Relaxed structures from a DFT study of an O vacancy holding one H in amorphous InGaZnO4

They can include metastable forms and reference structures, such as a clean host or a free molecule. Learned potentials proposed many of the starting structures, and made any amorphous part.

A periodic cell (Ga24HIn24O95Zn24, charge +1), relaxed in r2SCAN:
168
Lattice="12.9591 0 0 0 12.9591 0 0 0 12.9591" pbc="T T T"
Zn 1.155 10.126 0.146
O 7.546 0.458 0.158
O 3.336 5.798 0.225
O 10.393 0.62 0.271
In 5.383 6.2 0.376
Zn 11.236 9.753 0.516
In 10.255 2.658 0.587
Zn 8.741 8.267 0.811
Zn 11.832 12.603 0.943
In 12.016 6.906 0.962
O 0.432 0.822 1.083
O 2.763 9.762 1.13
O 7.635 6.761 1.214
O 9.62 4.498 1.287
O 12.62 10.899 1.301
O 6.574 2.567 1.521
In 2.55 4.387 1.537
O 10.459 8.302 1.568
In 4.38 11.057 1.566
O 3.489 12.933 1.634
O 6.073 9.581 1.672
O 8.932 11.386 1.682
Ga 7.077 0.854 1.908
Zn 1.665 12.545 2.001
O 3.886 2.936 2.079
O 5.444 5.346 2.241
O 0.794 7.17 2.24
H 0.685 4.304 2.25
Ga 7.332 10.795 2.329
O 6.181 12.282 2.461
O 11.127 2.63 2.554
Ga 5.54 3.551 2.678
In 2.272 8.499 2.655
Ga 3.571 1.338 2.873
O 11.565 5.971 2.935
Ga 7.679 6.304 3.016
O 8.502 0.99 3.088
O 4.101 7.716 3.069
O 11.672 12.552 3.112
In 12.676 1.524 3.2
Ga 12.555 10.884 3.225
Zn 9.769 12.42 3.195
In 10.204 4.352 3.329
Ga 0.526 5.667 3.252
O 1.399 11.192 3.332
O 1.816 1.264 3.511
O 2.709 5.267 3.517
Zn 10.635 7.845 3.635
O 8.134 4.618 3.662
Ga 4.532 6.033 3.828
O 4.195 10.713 3.79
In 5.495 9.019 3.904
O 7.389 9.988 3.947
O 11.83 9.418 3.99
O 4.991 1.325 4.075
O 6.316 6.96 4.111
O 8.82 7.326 4.146
Zn 5.12 12.345 4.422
O 5.307 4.126 4.466
O 1.912 8.893 4.683
Ga 2.426 10.82 4.927
In 8.046 1.045 5.059
O 0.5 5.37 5.054
O 9.419 12.071 5.151
O 12.847 1.58 5.26
Zn 7.138 4.473 5.286
O 10.82 4.047 5.391
O 3.025 12.615 5.386
Ga 1.725 1.14 5.486
Zn 8.103 10.671 5.546
In 2.409 4.747 5.644
O 11.3 7.226 5.596
Ga 7.47 7.657 5.557
O 3.99 6.264 5.702
O 6.716 12.435 5.699
In 12.872 8.95 5.79
In 4.845 2.532 5.917
O 2.726 2.697 5.87
Ga 11.828 5.476 5.925
O 0.628 10.954 5.932
O 7.044 2.62 6.015
O 5.964 8.769 6.027
Zn 11.414 2.341 6.287
In 3.031 8.084 6.349
O 7.095 6.012 6.549
O 8.648 8.933 6.475
O 9.55 1.466 6.567
O 3.387 10.161 6.582
Ga 10.23 8.006 6.906
Ga 9.921 12.572 6.866
O 1.137 7.905 7.142
O 1.387 0.372 7.306
O 11.371 9.394 7.28
O 4.742 0.998 7.429
Ga 5.346 6.005 7.363
Ga 0.133 11.905 7.371
In 3.369 12.15 7.45
O 4.808 4.19 7.487
Ga 6.318 12.787 7.476
Zn 8.083 2.413 7.694
O 2.072 5.083 7.726
O 12.173 5.462 7.719
O 11.513 12.773 7.674
O 4.3 7.458 8.002
In 5.335 9.431 7.99
O 8.69 11.707 7.954
O 12.425 2.465 8.158
O 9.627 6.854 8.183
O 5.306 11.473 8.154
Zn 8.101 5.694 8.394
Zn 8.579 9.776 8.364
O 7.125 0.971 8.647
In 0.816 6.556 8.639
Zn 1.374 1.741 8.681
Ga 3.363 4.215 8.673
O 8.392 3.843 8.848
Ga 12.165 4.091 8.899
O 6.274 6.071 9.13
Zn 11.861 9.546 9.142
O 0.1 11.066 9.08
O 7.026 9.088 9.195
Zn 11.606 0.999 9.282
O 2.975 2.545 9.307
O 2.708 12.321 9.4
In 4.9 1.56 9.534
Zn 8.523 12.956 9.591
O 9.851 1.414 9.836
O 12.279 7.697 9.805
O 9.93 9.305 9.844
O 4.104 9.461 9.804
O 10.801 4.417 10.12
In 4.016 7.432 10.147
Ga 9.376 3.165 10.236
O 0.443 4.664 10.178
O 3.885 5.189 10.199
In 10.316 7.032 10.17
Ga 1.102 12.045 10.258
O 0.345 0.83 10.437
Zn 5.938 4.663 10.409
O 1.978 7.066 10.406
Zn 7.033 7.601 10.38
O 5.961 2.799 10.736
O 4.992 0.003 10.801
O 8.47 6.436 10.833
In 3.854 11.219 10.828
O 8.197 11.83 11.146
Ga 9.059 10.154 11.209
Zn 0.477 7.654 11.421
In 2.19 5.112 11.522
Ga 12.037 4.819 11.644
O 1.827 11.286 11.736
O 5.462 7.619 11.759
Zn 6.372 12.461 11.923
O 8.796 3.227 11.98
O 10.778 6.186 12.212
In 0.654 1.928 12.281
O 6.565 4.855 12.32
O 7.983 9.096 12.25
O 10.325 10.94 12.314
O 11.927 3.122 12.357
Zn 6.788 2.836 12.484
O 0.379 5.862 12.547
O 5.154 10.968 12.512
Zn 6.052 9.275 12.633
O 2.046 3.346 12.661
In 8.633 5.376 12.653
O 12.778 8.694 12.805
Ga 9.101 12.32 12.918

A periodic cell (Ga24HIn24O95Zn24, charge +1), relaxed in HSE06:
168
Lattice="12.9591 0 0 0 12.9591 0 0 0 12.9591" pbc="T T T"
Zn 1.162 10.115 0.144
O 7.523 0.462 0.162
O 3.341 5.779 0.201
O 10.375 0.625 0.297
In 5.38 6.172 0.35
Zn 11.258 9.747 0.513
In 10.28 2.659 0.578
Zn 8.749 8.25 0.805
Zn 11.83 12.603 0.943
In 12.036 6.906 0.956
O 0.43 0.817 1.073
O 7.653 6.741 1.218
O 2.747 9.776 1.171
O 9.626 4.475 1.28
O 12.628 10.897 1.309
O 6.552 2.571 1.527
In 2.551 4.392 1.519
O 10.477 8.288 1.552
In 4.369 11.058 1.574
O 3.482 12.926 1.648
O 6.053 9.602 1.683
O 8.901 11.406 1.694
Ga 7.071 0.867 1.913
Zn 1.658 12.545 2.012
O 3.859 2.934 2.075
H 0.7 4.32 2.208
O 5.4 5.351 2.221
O 0.802 7.183 2.241
Ga 7.306 10.814 2.337
O 11.161 2.638 2.541
O 6.168 12.302 2.464
Ga 5.506 3.56 2.66
In 2.272 8.501 2.676
Ga 3.555 1.339 2.876
O 11.587 5.964 2.917
Ga 7.705 6.329 3.023
O 8.48 1.002 3.109
O 4.092 7.735 3.107
O 11.664 12.551 3.106
In 12.672 1.509 3.211
Ga 0.555 5.673 3.244
Ga 12.55 10.886 3.227
Zn 9.756 12.437 3.197
In 10.233 4.348 3.312
O 1.38 11.214 3.362
O 1.804 1.265 3.513
O 2.701 5.271 3.505
Zn 10.651 7.845 3.63
O 8.185 4.661 3.673
Ga 4.528 6.044 3.822
O 4.193 10.72 3.797
In 5.486 9.03 3.921
O 11.836 9.426 4.007
O 7.358 10.015 3.955
O 4.959 1.33 4.085
O 6.318 6.96 4.096
O 8.813 7.379 4.14
O 5.308 4.127 4.448
Zn 5.133 12.351 4.415
O 1.903 8.9 4.69
Ga 2.419 10.821 4.937
O 0.512 5.364 5.041
In 8.041 1.049 5.072
O 9.425 12.067 5.156
O 12.851 1.567 5.26
Zn 7.135 4.47 5.258
O 10.847 4.043 5.372
O 3.009 12.613 5.405
Ga 1.729 1.145 5.491
Zn 8.152 10.644 5.533
In 2.414 4.754 5.639
O 11.296 7.212 5.596
Ga 7.464 7.659 5.553
O 3.974 6.273 5.695
O 6.718 12.468 5.702
In 12.872 8.96 5.803
In 4.842 2.535 5.911
O 2.73 2.71 5.853
Ga 11.845 5.47 5.913
O 7.035 2.625 6.01
O 5.964 8.759 6.028
O 0.632 10.945 5.967
Zn 11.42 2.337 6.288
In 3.027 8.085 6.351
O 7.094 6.013 6.536
O 8.654 8.917 6.485
O 9.542 1.46 6.559
O 3.378 10.15 6.581
Ga 10.234 7.984 6.909
Ga 9.92 12.575 6.868
O 1.137 7.893 7.131
O 1.39 0.38 7.317
O 11.373 9.364 7.286
O 4.734 1.012 7.44
Ga 5.357 6.008 7.367
Ga 0.135 11.922 7.381
In 3.365 12.138 7.448
O 4.801 4.204 7.473
Ga 6.294 12.804 7.467
Zn 8.069 2.405 7.697
O 2.071 5.086 7.717
O 12.183 5.455 7.708
O 11.517 12.79 7.657
O 4.311 7.457 8.001
In 5.343 9.425 7.99
O 8.728 11.692 7.967
O 5.299 11.463 8.104
O 12.425 2.473 8.172
O 9.629 6.856 8.205
Zn 8.114 5.673 8.364
Zn 8.586 9.766 8.377
O 7.129 0.953 8.638
In 0.813 6.556 8.628
Zn 1.373 1.744 8.694
Ga 3.363 4.222 8.66
O 8.414 3.832 8.844
Ga 12.168 4.1 8.9
O 6.298 6.054 9.122
Zn 11.853 9.548 9.146
O 0.072 11.089 9.091
O 7.022 9.077 9.186
Zn 11.611 0.997 9.282
O 2.983 2.554 9.298
O 2.704 12.289 9.389
In 4.879 1.551 9.545
Zn 8.529 12.944 9.586
O 9.857 1.406 9.843
O 12.27 7.688 9.798
O 4.12 9.458 9.804
O 9.927 9.309 9.876
O 10.811 4.401 10.124
In 4.002 7.439 10.142
Ga 9.39 3.155 10.234
O 0.444 4.677 10.174
O 3.881 5.199 10.185
In 10.31 7.045 10.187
Ga 1.104 12.041 10.259
Zn 5.928 4.652 10.407
O 1.978 7.062 10.386
Zn 7.025 7.583 10.369
O 0.362 0.827 10.455
O 5.939 2.787 10.733
In 3.847 11.206 10.825
O 4.996 12.932 10.77
O 8.485 6.476 10.891
Ga 9.06 10.163 11.238
O 8.201 11.835 11.163
Zn 0.463 7.627 11.409
In 2.191 5.109 11.508
Ga 12.044 4.817 11.641
O 1.834 11.261 11.719
O 5.447 7.61 11.758
Zn 6.361 12.441 11.924
O 8.807 3.226 11.975
O 10.8 6.179 12.21
In 0.661 1.929 12.291
O 6.576 4.847 12.312
O 7.977 9.128 12.284
O 10.317 10.949 12.345
O 11.942 3.119 12.352
Zn 6.799 2.827 12.474
O 0.39 5.857 12.542
O 5.128 10.961 12.517
O 2.043 3.349 12.642
Zn 6.043 9.271 12.645
In 8.64 5.36 12.66
O 12.79 8.687 12.794
Ga 9.085 12.331 12.933

A periodic cell (Ga24HIn24O95Zn24, net moment 1 μB), relaxed in r2SCAN:
168
Lattice="12.9591 0 0 0 12.9591 0 0 0 12.9591" pbc="T T T"
O 3.387 5.902 0.043
Zn 1.169 10.134 0.125
O 7.523 0.481 0.152
Ga 12.894 4.255 0.193
O 10.372 0.562 0.343
In 5.455 6.277 0.398
In 10.304 2.595 0.544
Zn 9.005 8.051 0.493
Zn 11.226 9.819 0.59
In 11.929 7.045 0.949
Zn 11.863 12.627 0.992
O 2.794 9.756 1.085
O 0.467 0.8 1.211
O 9.853 4.511 1.199
O 7.639 6.741 1.215
O 12.66 10.919 1.343
In 2.856 4.538 1.49
In 4.405 11.044 1.533
O 6.606 2.568 1.555
O 3.478 12.89 1.634
O 10.439 8.453 1.724
O 6.081 9.57 1.651
O 8.917 11.412 1.689
H 12.801 4.384 1.755
Ga 7.078 0.833 1.92
O 3.854 2.83 2.026
Zn 1.667 12.45 2.045
O 5.003 5.207 2.154
O 0.767 7.244 2.2
Ga 7.349 10.763 2.327
O 6.184 12.258 2.459
O 11.073 2.528 2.596
Ga 5.484 3.433 2.702
In 2.266 8.575 2.66
Ga 3.532 1.278 2.893
O 11.502 6.07 2.992
Ga 7.872 6.401 3.014
O 4.098 7.66 2.971
O 8.506 0.987 3.084
In 12.696 1.511 3.247
Zn 9.796 12.441 3.18
O 11.703 12.527 3.197
In 10.283 4.321 3.31
O 1.903 4.772 3.29
Ga 12.585 10.868 3.282
O 1.457 11.04 3.327
Ga 0.39 5.878 3.361
O 1.819 1.12 3.582
O 8.225 4.678 3.611
Zn 10.625 7.935 3.712
Ga 4.716 6.066 3.835
In 5.49 8.996 3.846
O 4.207 10.675 3.767
O 7.383 9.965 3.944
O 5.006 1.361 4.042
O 6.377 6.919 4.009
O 11.866 9.417 4.058
O 8.832 7.396 4.239
O 5.363 4.147 4.43
Zn 5.113 12.343 4.429
O 1.917 8.818 4.704
Ga 2.46 10.742 4.963
In 8.076 1.048 5.057
O 9.434 12.079 5.144
Zn 7.224 4.485 5.245
O 0.434 5.699 5.193
O 12.893 1.688 5.3
O 10.861 4.073 5.393
O 3.707 6.168 5.371
O 3.099 12.547 5.384
Ga 1.747 1.098 5.526
In 2.226 4.65 5.502
Zn 8.121 10.681 5.516
Ga 7.472 7.66 5.602
O 11.219 7.263 5.702
O 6.734 12.443 5.66
O 2.761 2.669 5.824
In 4.879 2.545 5.935
O 5.916 8.676 5.942
In 12.868 8.922 5.856
O 0.656 10.94 5.898
O 7.084 2.65 5.985
Ga 11.755 5.527 6.061
In 2.987 7.936 6.336
Zn 11.457 2.409 6.373
O 7.111 5.996 6.547
O 8.601 8.974 6.512
O 9.574 1.478 6.572
O 3.424 10.059 6.588
Ga 9.921 12.579 6.864
Ga 10.19 8.074 7.02
O 1.403 0.332 7.286
O 1.14 7.978 7.251
O 11.346 9.475 7.26
O 4.808 0.952 7.38
Ga 0.144 11.854 7.361
In 3.449 12.103 7.428
O 4.839 4.149 7.502
O 2.176 5.185 7.541
Ga 5.49 5.893 7.536
Ga 6.435 12.736 7.481
Zn 8.112 2.425 7.682
O 11.513 12.716 7.672
O 12.146 5.394 7.83
O 4.341 7.332 7.901
In 5.305 9.365 7.901
O 8.561 11.809 7.901
O 5.389 11.413 8.089
O 12.393 2.486 8.234
O 9.65 6.892 8.284
Zn 8.493 9.863 8.379
Ga 3.274 4.208 8.605
Zn 8.177 5.701 8.598
In 0.846 6.494 8.625
O 7.111 1.018 8.662
Zn 1.34 1.698 8.706
O 8.408 3.814 8.872
O 0.155 10.944 9.014
Ga 12.246 4.08 9.137
O 6.989 8.987 9.107
Zn 11.809 9.51 9.144
O 3.007 2.499 9.194
O 6.286 6.036 9.229
Zn 11.597 0.955 9.279
O 2.753 12.224 9.346
In 4.932 1.558 9.476
Zn 8.504 0.054 9.63
O 4.127 9.405 9.73
O 9.907 9.508 9.718
O 12.247 7.658 9.785
O 9.866 1.417 9.868
O 0.877 4.605 9.877
O 3.866 5.179 10.13
In 4.076 7.394 10.119
O 10.822 4.463 10.226
Ga 1.136 11.939 10.181
O 0.341 0.688 10.279
Ga 9.444 3.19 10.251
In 10.47 6.666 10.279
O 1.995 7.164 10.408
Zn 7.184 7.64 10.443
Zn 5.876 4.635 10.5
O 8.468 6.211 10.713
O 5.022 12.916 10.708
O 5.879 2.771 10.809
In 3.897 11.158 10.781
Ga 9.104 10.171 11.175
O 8.192 11.841 11.158
In 2.139 5.231 11.428
Zn 0.434 7.741 11.361
O 5.53 7.63 11.74
O 1.871 11.221 11.679
Zn 6.363 12.487 11.899
O 8.804 3.175 11.996
O 8.009 9.005 12.096
In 0.923 1.618 12.239
O 10.309 10.938 12.337
O 12.083 2.825 12.378
O 6.559 4.819 12.402
Zn 6.813 2.779 12.495
O 0.161 5.936 12.452
O 10.327 6.833 12.468
O 5.189 10.958 12.481
Zn 6.13 9.287 12.62
In 8.647 5.313 12.65
O 1.725 3.614 12.829
O 12.76 8.765 12.774
Ga 9.075 12.305 12.923

A periodic cell (Ga24HIn24O95Zn24, net moment 1 μB), relaxed in HSE06:
168
Lattice="12.9591 0 0 0 12.9591 0 0 0 12.9591" pbc="T T T"
O 3.406 5.881 0.027
Zn 1.173 10.127 0.129
O 7.498 0.49 0.153
Ga 12.918 4.255 0.188
O 10.355 0.571 0.364
In 5.465 6.245 0.372
In 10.331 2.598 0.542
Zn 9.012 8.026 0.481
Zn 11.245 9.817 0.573
In 11.941 7.051 0.946
Zn 11.859 12.633 0.997
O 2.773 9.771 1.133
O 0.455 0.805 1.23
O 9.829 4.482 1.202
O 7.645 6.726 1.21
O 12.66 10.92 1.345
In 2.862 4.538 1.476
In 4.39 11.047 1.543
O 6.598 2.576 1.564
O 10.454 8.448 1.703
O 6.066 9.596 1.659
O 8.883 11.437 1.697
O 3.475 12.891 1.655
H 12.819 4.381 1.756
Ga 7.076 0.846 1.925
O 3.856 2.84 2.017
O 5.003 5.226 2.147
Zn 1.663 12.47 2.07
O 0.759 7.261 2.213
Ga 7.322 10.789 2.338
O 6.169 12.283 2.46
O 11.102 2.546 2.592
Ga 5.476 3.452 2.693
In 2.273 8.556 2.676
Ga 3.527 1.296 2.893
O 11.509 6.056 2.967
Ga 7.87 6.412 3.012
O 4.105 7.682 2.995
O 8.487 0.998 3.106
Zn 9.778 12.451 3.187
O 11.686 12.523 3.19
In 12.689 1.496 3.256
In 10.29 4.32 3.301
O 1.939 4.812 3.27
Ga 0.396 5.866 3.341
Ga 12.574 10.868 3.275
O 1.431 11.079 3.361
O 1.82 1.151 3.587
O 8.253 4.708 3.626
Zn 10.631 7.936 3.7
Ga 4.718 6.079 3.832
O 4.205 10.685 3.772
In 5.482 9.014 3.865
O 6.377 6.927 4.006
O 7.354 9.995 3.952
O 4.979 1.373 4.055
O 11.865 9.425 4.072
O 8.821 7.433 4.218
O 5.362 4.155 4.418
Zn 5.111 12.355 4.428
O 1.917 8.831 4.701
Ga 2.448 10.747 4.969
In 8.065 1.052 5.069
O 9.429 12.075 5.148
Zn 7.219 4.488 5.236
O 0.43 5.648 5.165
O 12.89 1.664 5.296
O 10.867 4.066 5.383
O 3.691 6.187 5.357
O 3.085 12.548 5.4
Ga 1.751 1.109 5.53
In 2.237 4.665 5.498
Zn 8.154 10.656 5.514
Ga 7.471 7.661 5.595
O 11.219 7.241 5.691
O 6.727 12.478 5.665
O 2.762 2.688 5.815
In 4.873 2.55 5.934
O 5.925 8.682 5.945
In 12.867 8.931 5.862
O 0.667 10.923 5.937
O 7.072 2.654 5.984
Ga 11.765 5.512 6.048
In 2.99 7.947 6.333
Zn 11.462 2.405 6.367
O 7.11 6.004 6.537
O 8.615 8.953 6.516
O 9.558 1.472 6.564
O 3.422 10.05 6.585
Ga 9.914 12.583 6.862
Ga 10.197 8.04 7.015
O 1.14 7.944 7.221
O 1.404 0.34 7.29
O 11.351 9.433 7.266
O 4.793 0.967 7.394
Ga 0.147 11.866 7.372
In 3.441 12.092 7.425
O 4.838 4.168 7.483
O 2.172 5.175 7.539
Ga 5.506 5.903 7.541
Ga 6.402 12.755 7.472
Zn 8.094 2.417 7.686
O 11.512 12.723 7.65
O 12.158 5.393 7.817
O 4.351 7.336 7.897
In 5.315 9.364 7.903
O 8.582 11.796 7.903
O 5.377 11.408 8.048
O 12.393 2.492 8.237
O 9.658 6.887 8.302
Zn 8.508 9.849 8.382
Ga 3.286 4.213 8.591
Zn 8.193 5.687 8.614
In 0.85 6.491 8.617
O 7.106 1.002 8.657
Zn 1.345 1.689 8.724
O 8.427 3.8 8.872
O 0.132 10.954 9.019
Ga 12.256 4.087 9.125
O 6.99 8.983 9.098
Zn 11.796 9.504 9.149
O 3.014 2.51 9.19
O 6.303 6.023 9.226
Zn 11.603 0.949 9.269
O 2.746 12.191 9.333
In 4.911 1.545 9.492
Zn 8.506 0.039 9.617
O 4.151 9.4 9.735
O 9.902 9.536 9.739
O 12.242 7.642 9.787
O 9.869 1.404 9.864
O 0.869 4.633 9.881
O 3.87 5.189 10.115
In 4.074 7.399 10.112
Ga 9.46 3.175 10.246
O 10.83 4.454 10.213
Ga 1.132 11.932 10.179
O 0.341 0.674 10.271
In 10.479 6.642 10.287
O 2.006 7.16 10.399
Zn 7.187 7.641 10.446
Zn 5.873 4.621 10.496
O 8.481 6.217 10.728
O 5.014 12.891 10.692
O 5.865 2.757 10.807
In 3.884 11.144 10.778
Ga 9.095 10.184 11.194
O 8.186 11.849 11.173
In 2.154 5.231 11.415
Zn 0.429 7.714 11.356
O 5.522 7.62 11.744
O 1.873 11.183 11.655
Zn 6.345 12.466 11.903
O 8.825 3.17 11.989
O 8.006 9.009 12.104
In 0.95 1.611 12.257
O 12.105 2.823 12.392
O 6.577 4.806 12.391
O 10.288 10.947 12.363
Zn 6.832 2.763 12.485
O 0.178 5.941 12.47
O 10.342 6.805 12.471
O 5.161 10.949 12.486
In 8.658 5.295 12.648
Zn 6.122 9.282 12.634
O 1.741 3.629 12.82
O 12.769 8.759 12.764
Ga 9.059 12.321 12.935

A periodic cell (Ga24HIn24O95Zn24, charge -1), relaxed in r2SCAN:
168
Lattice="12.9591 0 0 0 12.9591 0 0 0 12.9591" pbc="T T T"
O 3.431 5.981 0.038
O 7.513 0.479 0.141
Zn 1.152 10.138 0.146
Ga 0.002 4.228 0.244
O 10.355 0.567 0.372
In 5.495 6.302 0.387
In 10.353 2.611 0.537
Zn 8.998 8.06 0.481
Zn 11.213 9.825 0.594
In 11.908 7.034 0.947
Zn 11.893 12.665 0.961
O 2.784 9.749 1.094
O 9.857 4.525 1.197
O 7.639 6.75 1.209
O 0.45 0.833 1.317
O 12.639 10.932 1.337
O 6.618 2.568 1.549
In 2.927 4.599 1.493
In 4.385 11.048 1.538
O 6.061 9.564 1.641
O 10.422 8.452 1.72
O 8.9 11.398 1.673
O 3.482 12.905 1.67
H 12.902 4.405 1.832
Ga 7.072 0.827 1.912
O 3.878 2.859 2.047
Zn 1.667 12.498 2.104
O 5.059 5.228 2.152
O 0.74 7.25 2.205
Ga 7.333 10.756 2.316
O 6.176 12.253 2.453
O 11.051 2.541 2.617
Ga 5.518 3.452 2.703
In 2.252 8.559 2.66
Ga 3.546 1.31 2.913
O 11.492 6.069 2.992
Ga 7.862 6.403 3.008
O 4.081 7.65 2.998
O 8.494 0.974 3.079
Zn 9.784 12.43 3.16
O 11.68 12.514 3.233
In 12.671 1.502 3.269
In 10.264 4.329 3.316
O 2.05 4.918 3.317
Ga 0.4 5.84 3.329
Ga 12.573 10.873 3.274
O 1.449 11.038 3.326
O 1.842 1.157 3.618
O 8.196 4.672 3.595
Zn 10.632 7.919 3.704
Ga 4.713 6.061 3.848
In 5.476 8.995 3.848
O 4.198 10.671 3.767
O 7.377 9.948 3.929
O 6.375 6.932 4.009
O 11.864 9.409 4.046
O 5.028 1.367 4.056
O 8.838 7.376 4.239
O 5.364 4.158 4.434
Zn 5.085 12.347 4.442
O 1.913 8.811 4.705
In 8.059 1.039 5.048
Ga 2.45 10.742 4.962
O 9.407 12.063 5.127
O 0.403 5.588 5.157
O 12.887 1.71 5.31
Zn 7.228 4.486 5.25
O 10.8 4.074 5.415
O 3.773 6.178 5.436
O 3.11 12.541 5.385
Ga 1.747 1.125 5.541
In 2.255 4.674 5.512
Zn 8.092 10.673 5.509
Ga 7.466 7.659 5.594
O 11.233 7.246 5.694
O 6.719 12.435 5.658
O 2.77 2.69 5.835
In 12.863 8.925 5.846
In 4.883 2.551 5.945
O 5.918 8.688 5.945
O 0.652 10.938 5.884
O 7.086 2.652 5.985
Ga 11.746 5.503 6.065
In 2.987 7.947 6.347
Zn 11.443 2.417 6.383
O 7.1 5.998 6.542
O 8.601 8.964 6.498
O 9.562 1.46 6.558
O 3.411 10.058 6.59
Ga 9.912 12.561 6.839
Ga 10.187 8.056 6.999
O 1.125 7.955 7.231
O 11.333 9.461 7.246
O 1.406 0.332 7.272
O 4.8 0.952 7.38
Ga 0.148 11.854 7.353
In 3.436 12.101 7.433
O 4.83 4.148 7.511
O 2.181 5.207 7.547
Ga 5.463 5.898 7.518
Ga 6.416 12.741 7.475
O 11.503 12.693 7.639
Zn 8.126 2.413 7.679
O 12.144 5.393 7.836
O 4.337 7.347 7.918
In 5.312 9.365 7.909
O 8.559 11.8 7.893
O 5.38 11.409 8.075
O 12.365 2.489 8.224
O 9.645 6.882 8.27
Zn 8.509 9.86 8.364
O 7.105 1.018 8.65
Ga 3.257 4.208 8.614
Zn 8.163 5.699 8.58
In 0.84 6.498 8.636
Zn 1.333 1.639 8.77
O 8.41 3.814 8.86
O 0.188 10.887 8.965
Ga 12.26 4.07 9.142
O 7.005 8.988 9.096
Zn 11.811 9.501 9.127
O 3 2.494 9.178
O 6.277 6.03 9.212
Zn 11.564 0.937 9.256
O 2.738 12.238 9.35
In 4.913 1.559 9.482
Zn 8.487 0.045 9.618
O 4.145 9.408 9.736
O 9.913 9.507 9.712
O 9.837 1.419 9.838
O 12.246 7.655 9.792
O 0.885 4.626 9.879
O 3.86 5.181 10.136
In 4.073 7.399 10.131
O 0.273 0.616 10.176
Ga 9.444 3.191 10.241
O 10.828 4.456 10.228
Ga 1.105 11.915 10.171
In 10.471 6.654 10.264
O 1.991 7.178 10.42
Zn 7.188 7.636 10.426
Zn 5.873 4.633 10.491
O 8.467 6.205 10.695
O 5.043 12.889 10.671
O 5.878 2.768 10.809
In 3.872 11.158 10.781
Ga 9.109 10.176 11.166
O 8.191 11.84 11.151
Zn 0.428 7.747 11.376
In 2.144 5.253 11.45
O 1.849 11.102 11.619
O 5.555 7.645 11.718
Zn 6.357 12.483 11.894
O 8.82 3.173 11.992
O 8.007 9.02 12.092
In 1.145 1.55 12.27
O 10.311 10.945 12.329
O 12.155 2.807 12.445
O 6.572 4.821 12.39
Zn 6.831 2.778 12.488
O 0.147 5.923 12.482
O 10.313 6.843 12.452
O 5.169 10.971 12.486
In 8.661 5.31 12.637
Zn 6.124 9.307 12.603
O 12.742 8.759 12.788
O 1.8 3.693 12.884
Ga 9.074 12.308 12.919
